Relaxed structures from a DFT study of these cases:
- Si in place of one Mo atom in the top plane of the Mo(100) surface
- Si in place of one Mo atom 1.4 Å below the Mo(100) surface
- Si in place of one Mo atom 3.0 Å below the Mo(100) surface
- Si in place of one Mo atom 4.6 Å below the Mo(100) surface

They can include metastable forms, forms that only their symmetry keeps from distorting, and reference structures, such as a clean host or a free molecule. Many lattices were held, and may come from another functional. Learned potentials proposed many of the starting structures, and made any amorphous part.

A slab (55 Mo and 1 Si atoms), relaxed in rev-vdW-DF2 with the first 16 atoms held:
56
Lattice="8.9059 0 0 0 8.9059 0 0 0 22.9" pbc="T T F"
Mo 2.227 0 5.5
Mo 6.679 0 5.5
Mo 0 2.227 5.5
Mo 4.453 2.227 5.5
Mo 2.227 4.453 5.5
Mo 6.679 4.453 5.5
Mo 0 6.679 5.5
Mo 4.453 6.679 5.5
Mo 0 0 7.074
Mo 4.453 0 7.074
Mo 2.227 2.227 7.074
Mo 6.679 2.227 7.074
Mo 0 4.453 7.074
Mo 4.453 4.453 7.074
Mo 2.227 6.679 7.074
Mo 6.679 6.679 7.074
Mo 2.227 0 8.617
Mo 6.679 0 8.617
Mo 0 2.226 8.619
Mo 4.453 2.226 8.621
Mo 2.227 4.453 8.617
Mo 6.679 4.453 8.617
Mo 0 6.679 8.621
Mo 4.453 6.68 8.639
Mo 2.228 2.226 10.219
Mo 6.678 2.226 10.219
Mo 0 4.455 10.219
Mo 4.453 4.46 10.219
Mo 2.233 6.679 10.219
Mo 6.673 6.679 10.219
Mo 0 8.904 10.219
Mo 4.453 8.899 10.219
Mo 4.453 2.227 11.75
Mo 0 6.679 11.75
Mo 2.221 0.005 11.758
Mo 6.685 0.005 11.758
Mo 0 2.227 11.767
Mo 2.221 4.448 11.758
Mo 6.685 4.448 11.758
Mo 4.453 6.679 11.815
Mo 0 0.005 13.406
Mo 4.453 0.031 13.366
Mo 2.221 2.227 13.407
Mo 6.685 2.227 13.407
Mo 0 4.448 13.408
Mo 4.453 4.422 13.365
Mo 2.195 6.679 13.366
Mo 6.711 6.679 13.366
Si 4.453 6.678 14.713
Mo -0.001 2.224 14.767
Mo 4.453 2.224 14.761
Mo 2.24 4.466 14.762
Mo 6.666 4.466 14.762
Mo 0 6.678 14.761
Mo 2.236 8.896 14.762
Mo 6.671 8.897 14.762

A slab (55 Mo and 1 Si atoms), relaxed in rev-vdW-DF2 with the first 16 atoms held:
56
Lattice="8.9059 0 0 0 8.9059 0 0 0 22.9" pbc="T T F"
Mo 2.227 0 5.5
Mo 6.679 0 5.5
Mo 0 2.227 5.5
Mo 4.453 2.227 5.5
Mo 2.227 4.453 5.5
Mo 6.679 4.453 5.5
Mo 0 6.679 5.5
Mo 4.453 6.679 5.5
Mo 0 0 7.074
Mo 4.453 0 7.074
Mo 2.227 2.227 7.074
Mo 6.679 2.227 7.074
Mo 0 4.453 7.074
Mo 4.453 4.453 7.074
Mo 2.227 6.679 7.074
Mo 6.679 6.679 7.074
Mo 2.226 0.009 8.627
Mo 6.679 0.005 8.622
Mo 0.008 2.227 8.619
Mo 4.445 2.227 8.619
Mo 6.679 4.449 8.622
Mo 2.226 4.45 8.626
Mo 0.004 6.678 8.624
Mo 4.449 6.678 8.624
Mo 6.679 2.224 10.214
Mo 4.46 4.452 10.202
Mo 8.899 4.452 10.202
Mo 2.227 6.697 10.203
Mo 6.679 6.674 10.208
Mo 0 8.899 10.204
Mo 4.453 8.899 10.204
Mo 2.226 2.224 10.257
Mo 2.227 0.012 11.784
Mo 4.488 2.203 11.756
Mo 8.871 2.203 11.756
Mo 6.679 4.445 11.781
Mo 2.227 4.508 11.757
Mo 0.005 6.663 11.772
Mo 4.448 6.663 11.772
Mo 6.679 8.899 11.758
Si 2.227 2.422 13.222
Mo 4.498 8.847 13.336
Mo 8.86 8.847 13.336
Mo 6.679 2.241 13.407
Mo 0.026 4.385 13.374
Mo 4.426 4.385 13.374
Mo 2.226 6.73 13.373
Mo 6.679 6.664 13.353
Mo 2.226 0.443 14.687
Mo 0.084 2.033 14.736
Mo 4.37 2.033 14.736
Mo 6.679 0.173 14.785
Mo 2.226 4.701 14.816
Mo 6.679 4.685 14.803
Mo 0.011 6.428 14.801
Mo 4.442 6.428 14.801

A slab (55 Mo and 1 Si atoms), relaxed in rev-vdW-DF2 with the first 16 atoms held:
56
Lattice="8.9059 0 0 0 8.9059 0 0 0 22.9" pbc="T T F"
Mo 2.227 0 5.5
Mo 6.679 0 5.5
Mo 0 2.227 5.5
Mo 4.453 2.227 5.5
Mo 2.227 4.453 5.5
Mo 6.679 4.453 5.5
Mo 0 6.679 5.5
Mo 4.453 6.679 5.5
Mo 0 0 7.074
Mo 4.453 0 7.074
Mo 2.227 2.227 7.074
Mo 6.679 2.227 7.074
Mo 0 4.453 7.074
Mo 4.453 4.453 7.074
Mo 2.227 6.679 7.074
Mo 6.679 6.679 7.074
Mo 2.228 0 8.624
Mo 6.683 0 8.632
Mo 4.453 2.228 8.623
Mo 8.904 2.227 8.617
Mo 2.228 4.453 8.638
Mo 4.453 6.678 8.623
Mo 8.904 6.679 8.617
Mo 6.679 4.453 8.656
Mo 0.008 0 10.209
Mo 4.447 0 10.205
Mo 2.229 2.223 10.206
Mo 6.679 2.218 10.2
Mo 0.009 4.453 10.202
Mo 4.447 4.453 10.196
Mo 2.229 6.683 10.206
Mo 6.679 6.688 10.2
Mo 8.892 2.239 11.748
Si 6.694 4.453 11.719
Mo 8.892 6.667 11.748
Mo 2.224 0 11.777
Mo 6.69 0 11.753
Mo 4.462 2.231 11.767
Mo 2.231 4.453 11.772
Mo 4.462 6.675 11.767
Mo 4.471 4.453 13.334
Mo 0.002 0 13.383
Mo 4.486 0 13.363
Mo 2.198 2.227 13.363
Mo 6.686 2.215 13.351
Mo 0.01 4.453 13.36
Mo 2.198 6.678 13.363
Mo 6.686 6.691 13.351
Mo 6.755 4.453 14.662
Mo 2.458 0 14.813
Mo 6.776 0.001 14.778
Mo 4.227 2.219 14.799
Mo 8.816 2.217 14.753
Mo 2.461 4.453 14.817
Mo 4.227 6.687 14.799
Mo 8.816 6.69 14.753

A slab (55 Mo and 1 Si atoms), relaxed in rev-vdW-DF2 with the first 16 atoms held:
56
Lattice="8.9059 0 0 0 8.9059 0 0 0 22.9" pbc="T T F"
Mo 2.227 0 5.5
Mo 6.679 0 5.5
Mo 0 2.227 5.5
Mo 4.453 2.227 5.5
Mo 2.227 4.453 5.5
Mo 6.679 4.453 5.5
Mo 0 6.679 5.5
Mo 4.453 6.679 5.5
Mo 0 0 7.074
Mo 4.453 0 7.074
Mo 2.227 2.227 7.074
Mo 6.679 2.227 7.074
Mo 0 4.453 7.074
Mo 4.453 4.453 7.074
Mo 2.227 6.679 7.074
Mo 6.679 6.679 7.074
Mo 2.231 0 8.619
Mo 6.677 0 8.619
Mo 4.451 2.231 8.621
Mo 8.903 2.229 8.617
Mo 2.23 4.453 8.621
Mo 6.679 4.453 8.62
Mo 4.451 6.675 8.621
Mo 8.903 6.677 8.617
Si 0 0 10.205
Mo 4.459 0 10.201
Mo 2.206 2.207 10.196
Mo 6.693 2.212 10.199
Mo 0 4.453 10.204
Mo 4.453 4.453 10.205
Mo 2.206 6.699 10.196
Mo 6.693 6.694 10.198
Mo 2.25 0 11.763
Mo 6.69 0 11.768
Mo 4.449 2.23 11.765
Mo 8.901 2.243 11.765
Mo 2.239 4.453 11.758
Mo 6.679 4.453 11.769
Mo 4.449 6.676 11.764
Mo 8.901 6.663 11.765
Mo 0.023 0 13.295
Mo 4.473 0 13.342
Mo 2.205 2.227 13.352
Mo 6.649 2.231 13.352
Mo 0.038 4.453 13.354
Mo 4.469 4.453 13.364
Mo 2.205 6.68 13.352
Mo 6.649 6.675 13.351
Mo 2.433 0.003 14.79
Mo 4.238 2.198 14.788
Mo 8.675 2.199 14.792
Mo 2.423 4.455 14.781
Mo 6.923 4.453 14.797
Mo 4.239 6.708 14.787
Mo 8.675 6.703 14.791
Mo 6.96 8.905 14.795
